Relaxed structures from a DFT study of atomic Cl adsorbed on Mo(110) precovered with 10.7 O per nm²

They can include metastable forms and reference structures, such as a clean host or a free molecule. Learned potentials proposed many of the starting structures, and made any amorphous part.

A slab (ClMo64O12), relaxed in rev-vdW-DF2 with the first 32 atoms held:
77
Lattice="10.9074 0 0 -3.6358 10.2836 0 0 0 22.5" pbc="T T F"
Mo 0 0 6
Mo 2.727 0 6
Mo 5.454 0 6
Mo 8.181 0 6
Mo -0.909 2.571 6
Mo 1.818 2.571 6
Mo 4.545 2.571 6
Mo 7.272 2.571 6
Mo -1.818 5.142 6
Mo 0.909 5.142 6
Mo 3.636 5.142 6
Mo 6.363 5.142 6
Mo -2.727 7.713 6
Mo 0 7.713 6
Mo 2.727 7.713 6
Mo 5.454 7.713 6
Mo 0.909 1.285 8.226
Mo 3.636 1.285 8.226
Mo 6.363 1.285 8.226
Mo 9.089 1.285 8.226
Mo 0 3.856 8.226
Mo 2.727 3.856 8.226
Mo 5.454 3.856 8.226
Mo 8.181 3.856 8.226
Mo -0.909 6.427 8.226
Mo 1.818 6.427 8.226
Mo 4.545 6.427 8.226
Mo 7.272 6.427 8.226
Mo -1.818 8.998 8.226
Mo 0.909 8.998 8.226
Mo 3.636 8.998 8.226
Mo 6.363 8.998 8.226
Mo -1.815 5.133 10.445
Mo -0.056 7.709 10.442
Mo -0.831 2.576 10.462
Mo 1.909 2.573 10.452
Mo 4.624 2.571 10.474
Mo 7.339 2.56 10.464
Mo 0.927 5.148 10.464
Mo 6.369 5.137 10.451
Mo 3.66 5.152 10.476
Mo 2.662 7.706 10.467
Mo 5.426 7.714 10.493
Mo 8.159 7.709 10.486
Mo -3.584 10.249 10.512
Mo -0.855 10.278 10.451
Mo 1.85 10.267 10.456
Mo 4.579 10.259 10.479
Mo 1.747 6.384 12.621
Mo 1.338 1.277 12.672
Mo 4.041 1.278 12.672
Mo 6.755 1.31 12.689
Mo 9.483 1.308 12.671
Mo 0.13 3.757 12.652
Mo 2.836 3.829 12.729
Mo 5.591 3.798 12.727
Mo 8.314 3.818 12.724
Mo -0.937 6.32 12.678
Mo 7.216 6.298 12.668
Mo 4.449 6.39 12.68
Mo 0.526 8.909 12.698
Mo 3.284 8.956 12.684
Mo -2.221 8.933 12.809
Mo 5.939 8.962 12.867
O -0.03 0.157 13.736
O -0.915 10.223 13.688
O 1.863 10.221 13.674
O 4.57 10.225 13.707
O 1.45 2.899 13.896
O 4.187 2.878 13.914
O 6.941 2.873 13.93
O 9.684 2.917 13.905
O 3.054 5.504 13.871
O 5.761 5.495 13.883
O 8.604 5.47 13.899
O 7.32 7.924 13.864
Cl 0.467 7.214 14.639

A slab (ClMo64O12), relaxed in rev-vdW-DF2 with the first 32 atoms held:
77
Lattice="10.9074 0 0 -3.6358 10.2836 0 0 0 22.5" pbc="T T F"
Mo 0 0 6
Mo 2.727 0 6
Mo 5.454 0 6
Mo 8.181 0 6
Mo -0.909 2.571 6
Mo 1.818 2.571 6
Mo 4.545 2.571 6
Mo 7.272 2.571 6
Mo -1.818 5.142 6
Mo 0.909 5.142 6
Mo 3.636 5.142 6
Mo 6.363 5.142 6
Mo -2.727 7.713 6
Mo 0 7.713 6
Mo 2.727 7.713 6
Mo 5.454 7.713 6
Mo 0.909 1.285 8.226
Mo 3.636 1.285 8.226
Mo 6.363 1.285 8.226
Mo 9.089 1.285 8.226
Mo 0 3.856 8.226
Mo 2.727 3.856 8.226
Mo 5.454 3.856 8.226
Mo 8.181 3.856 8.226
Mo -0.909 6.427 8.226
Mo 1.818 6.427 8.226
Mo 4.545 6.427 8.226
Mo 7.272 6.427 8.226
Mo -1.818 8.998 8.226
Mo 0.909 8.998 8.226
Mo 3.636 8.998 8.226
Mo 6.363 8.998 8.226
Mo 9.989 2.568 10.449
Mo -2.716 7.709 10.44
Mo 8.163 0.064 10.459
Mo 1.826 2.485 10.458
Mo 4.563 2.528 10.459
Mo 7.27 2.623 10.46
Mo -1.813 5.141 10.452
Mo 0.924 5.07 10.464
Mo 3.676 5.116 10.514
Mo 6.366 5.171 10.486
Mo 0.029 7.654 10.464
Mo 2.745 7.689 10.472
Mo 5.429 7.762 10.52
Mo -0.882 10.207 10.466
Mo 1.839 10.273 10.463
Mo 7.271 10.255 10.457
Mo 6.379 9.074 12.6
Mo 3.783 0.924 12.668
Mo 0.97 1.216 12.675
Mo 9.092 1.337 12.65
Mo 6.306 1.663 12.678
Mo 2.862 3.464 12.68
Mo 0.087 3.768 12.663
Mo 1.905 6.051 12.674
Mo -0.824 6.346 12.716
Mo 7.356 6.511 12.651
Mo 1.021 8.638 12.672
Mo -1.772 8.93 12.737
Mo 3.555 9.35 12.703
Mo 8.274 3.929 12.761
Mo 5.349 4.274 12.802
Mo 4.389 6.83 12.857
O 5.477 0.022 13.681
O 4.588 2.616 13.698
O 3.467 5.106 13.747
O 2.757 7.696 13.729
O 5.847 5.902 13.85
O 2.253 0.275 13.903
O 7.802 2.382 13.886
O 1.363 2.809 13.879
O 0.464 5.332 13.907
O 8.613 5.504 13.903
O -0.426 7.961 13.92
O 7.626 8.157 13.867
Cl 5.188 9.995 14.608

A slab (ClMo64O12), relaxed in rev-vdW-DF2 with the first 32 atoms held:
77
Lattice="10.9074 0 0 -3.6358 10.2836 0 0 0 22.5" pbc="T T F"
Mo 0 0 6
Mo 2.727 0 6
Mo 5.454 0 6
Mo 8.181 0 6
Mo -0.909 2.571 6
Mo 1.818 2.571 6
Mo 4.545 2.571 6
Mo 7.272 2.571 6
Mo -1.818 5.142 6
Mo 0.909 5.142 6
Mo 3.636 5.142 6
Mo 6.363 5.142 6
Mo -2.727 7.713 6
Mo 0 7.713 6
Mo 2.727 7.713 6
Mo 5.454 7.713 6
Mo 0.909 1.285 8.226
Mo 3.636 1.285 8.226
Mo 6.363 1.285 8.226
Mo 9.089 1.285 8.226
Mo 0 3.856 8.226
Mo 2.727 3.856 8.226
Mo 5.454 3.856 8.226
Mo 8.181 3.856 8.226
Mo -0.909 6.427 8.226
Mo 1.818 6.427 8.226
Mo 4.545 6.427 8.226
Mo 7.272 6.427 8.226
Mo -1.818 8.998 8.226
Mo 0.909 8.998 8.226
Mo 3.636 8.998 8.226
Mo 6.363 8.998 8.226
Mo 8.176 7.694 10.448
Mo -0.905 10.274 10.432
Mo 5.45 0.003 10.489
Mo -0.852 2.529 10.489
Mo 1.857 2.542 10.477
Mo 4.558 2.581 10.453
Mo 7.289 2.565 10.457
Mo -1.795 5.118 10.478
Mo 0.949 5.115 10.495
Mo 3.655 5.151 10.47
Mo 6.357 5.151 10.459
Mo 0.022 7.704 10.466
Mo 2.739 7.713 10.466
Mo 5.442 7.718 10.481
Mo -3.613 10.256 10.483
Mo 4.578 10.259 10.454
Mo 6.452 1.288 12.559
Mo 8.302 3.838 12.65
Mo -0.861 6.302 12.65
Mo 0.819 9.004 12.592
Mo 1.06 1.129 12.704
Mo 9.162 1.269 12.748
Mo 3.792 1.396 12.745
Mo 2.844 3.871 12.694
Mo 5.601 3.869 12.736
Mo 4.588 6.428 12.745
Mo 7.315 6.357 12.699
Mo 1.827 6.456 12.744
Mo -1.812 8.755 12.676
Mo 6.401 8.939 12.73
Mo 3.625 9.012 12.742
Mo 0.157 3.712 12.751
O -0.811 10.21 13.711
O 10.521 0.303 13.887
O 7.68 0.421 13.875
O 5.191 2.25 13.894
O 1.547 2.765 13.868
O 9.568 2.908 13.893
O 0.437 5.432 13.872
O 3.179 5.428 13.884
O 5.919 5.444 13.931
O 8.657 5.433 13.864
O 7.742 7.985 13.917
O 4.968 8.085 13.903
Cl 1.984 8.234 14.623

A slab (ClMo64O12), relaxed in rev-vdW-DF2 with the first 32 atoms held:
77
Lattice="10.9074 0 0 -3.6358 10.2836 0 0 0 22.5" pbc="T T F"
Mo 0 0 6
Mo 2.727 0 6
Mo 5.454 0 6
Mo 8.181 0 6
Mo -0.909 2.571 6
Mo 1.818 2.571 6
Mo 4.545 2.571 6
Mo 7.272 2.571 6
Mo -1.818 5.142 6
Mo 0.909 5.142 6
Mo 3.636 5.142 6
Mo 6.363 5.142 6
Mo -2.727 7.713 6
Mo 0 7.713 6
Mo 2.727 7.713 6
Mo 5.454 7.713 6
Mo 0.909 1.285 8.226
Mo 3.636 1.285 8.226
Mo 6.363 1.285 8.226
Mo 9.089 1.285 8.226
Mo 0 3.856 8.226
Mo 2.727 3.856 8.226
Mo 5.454 3.856 8.226
Mo 8.181 3.856 8.226
Mo -0.909 6.427 8.226
Mo 1.818 6.427 8.226
Mo 4.545 6.427 8.226
Mo 7.272 6.427 8.226
Mo -1.818 8.998 8.226
Mo 0.909 8.998 8.226
Mo 3.636 8.998 8.226
Mo 6.363 8.998 8.226
Mo 5.459 0.006 10.425
Mo 7.303 2.581 10.447
Mo 9.093 5.129 10.445
Mo -0.007 7.698 10.429
Mo 1.888 2.525 10.496
Mo -0.855 2.553 10.485
Mo 4.588 2.568 10.474
Mo 0.935 5.134 10.473
Mo 3.656 5.133 10.474
Mo 6.359 5.147 10.478
Mo 2.702 7.723 10.514
Mo 5.452 7.697 10.472
Mo 8.172 7.677 10.453
Mo -3.593 10.248 10.49
Mo -0.867 10.248 10.451
Mo 4.549 10.271 10.489
Mo 1.797 6.381 12.615
Mo -1.895 8.74 12.64
Mo 1.194 1.086 12.735
Mo 3.951 1.314 12.666
Mo 9.268 1.291 12.659
Mo 6.642 1.412 12.711
Mo 0.114 3.716 12.655
Mo 5.565 3.873 12.729
Mo 8.296 3.86 12.716
Mo -0.868 6.271 12.698
Mo 7.304 6.346 12.731
Mo 4.525 6.437 12.74
Mo 0.717 8.924 12.677
Mo 6.322 8.988 12.749
Mo 3.544 9.052 12.653
Mo 2.792 3.83 12.765
O 2.108 10.142 13.683
O -0.875 10.23 13.688
O 10.51 0.337 13.868
O 1.412 2.799 13.867
O 4.157 2.895 13.914
O 6.918 2.933 13.942
O 9.632 2.888 13.869
O 3.08 5.498 13.877
O 5.858 5.523 13.928
O 8.684 5.452 13.942
O 7.67 8.011 13.923
O 4.822 8.156 13.866
Cl 0.535 7.245 14.635

A slab (Mo64O12), relaxed in rev-vdW-DF2 with the first 32 atoms held:
76
Lattice="10.9074 0 0 -3.6358 10.2836 0 0 0 22.5" pbc="T T F"
Mo 0 0 6
Mo 2.727 0 6
Mo 5.454 0 6
Mo 8.181 0 6
Mo -0.909 2.571 6
Mo 1.818 2.571 6
Mo 4.545 2.571 6
Mo 7.272 2.571 6
Mo -1.818 5.142 6
Mo 0.909 5.142 6
Mo 3.636 5.142 6
Mo 6.363 5.142 6
Mo -2.727 7.713 6
Mo 0 7.713 6
Mo 2.727 7.713 6
Mo 5.454 7.713 6
Mo 0.909 1.285 8.226
Mo 3.636 1.285 8.226
Mo 6.363 1.285 8.226
Mo 9.089 1.285 8.226
Mo 0 3.856 8.226
Mo 2.727 3.856 8.226
Mo 5.454 3.856 8.226
Mo 8.181 3.856 8.226
Mo -0.909 6.427 8.226
Mo 1.818 6.427 8.226
Mo 4.545 6.427 8.226
Mo 7.272 6.427 8.226
Mo -1.818 8.998 8.226
Mo 0.909 8.998 8.226
Mo 3.636 8.998 8.226
Mo 6.363 8.998 8.226
Mo 5.453 -0.001 10.434
Mo -0.007 7.7 10.415
Mo 1.888 2.525 10.5
Mo -0.857 2.552 10.487
Mo 4.583 2.568 10.477
Mo 7.303 2.587 10.455
Mo -1.8 5.136 10.461
Mo 0.942 5.129 10.464
Mo 3.662 5.126 10.47
Mo 6.359 5.149 10.479
Mo 2.715 7.716 10.498
Mo 5.457 7.696 10.475
Mo 8.17 7.686 10.456
Mo -3.592 10.25 10.492
Mo -0.871 10.24 10.456
Mo 4.548 10.268 10.487
Mo -0.87 6.266 12.64
Mo 1.759 6.407 12.582
Mo 1.201 1.086 12.741
Mo 3.931 1.345 12.688
Mo 9.263 1.283 12.662
Mo 6.638 1.405 12.711
Mo 0.105 3.722 12.664
Mo 8.29 3.837 12.721
Mo 5.563 3.878 12.736
Mo 7.296 6.343 12.731
Mo 4.516 6.446 12.745
Mo -1.844 8.721 12.66
Mo 0.773 8.932 12.666
Mo 3.561 9.047 12.651
Mo 6.343 8.983 12.743
Mo 2.78 3.835 12.761
O 2.092 10.123 13.696
O -0.849 10.221 13.694
O 10.521 0.332 13.864
O 1.406 2.806 13.873
O 4.153 2.914 13.924
O 9.628 2.872 13.875
O 3.016 5.544 13.862
O 5.846 5.524 13.933
O 8.72 5.465 13.914
O 7.684 7.999 13.917
O 4.832 8.162 13.873
O 6.902 2.929 13.952
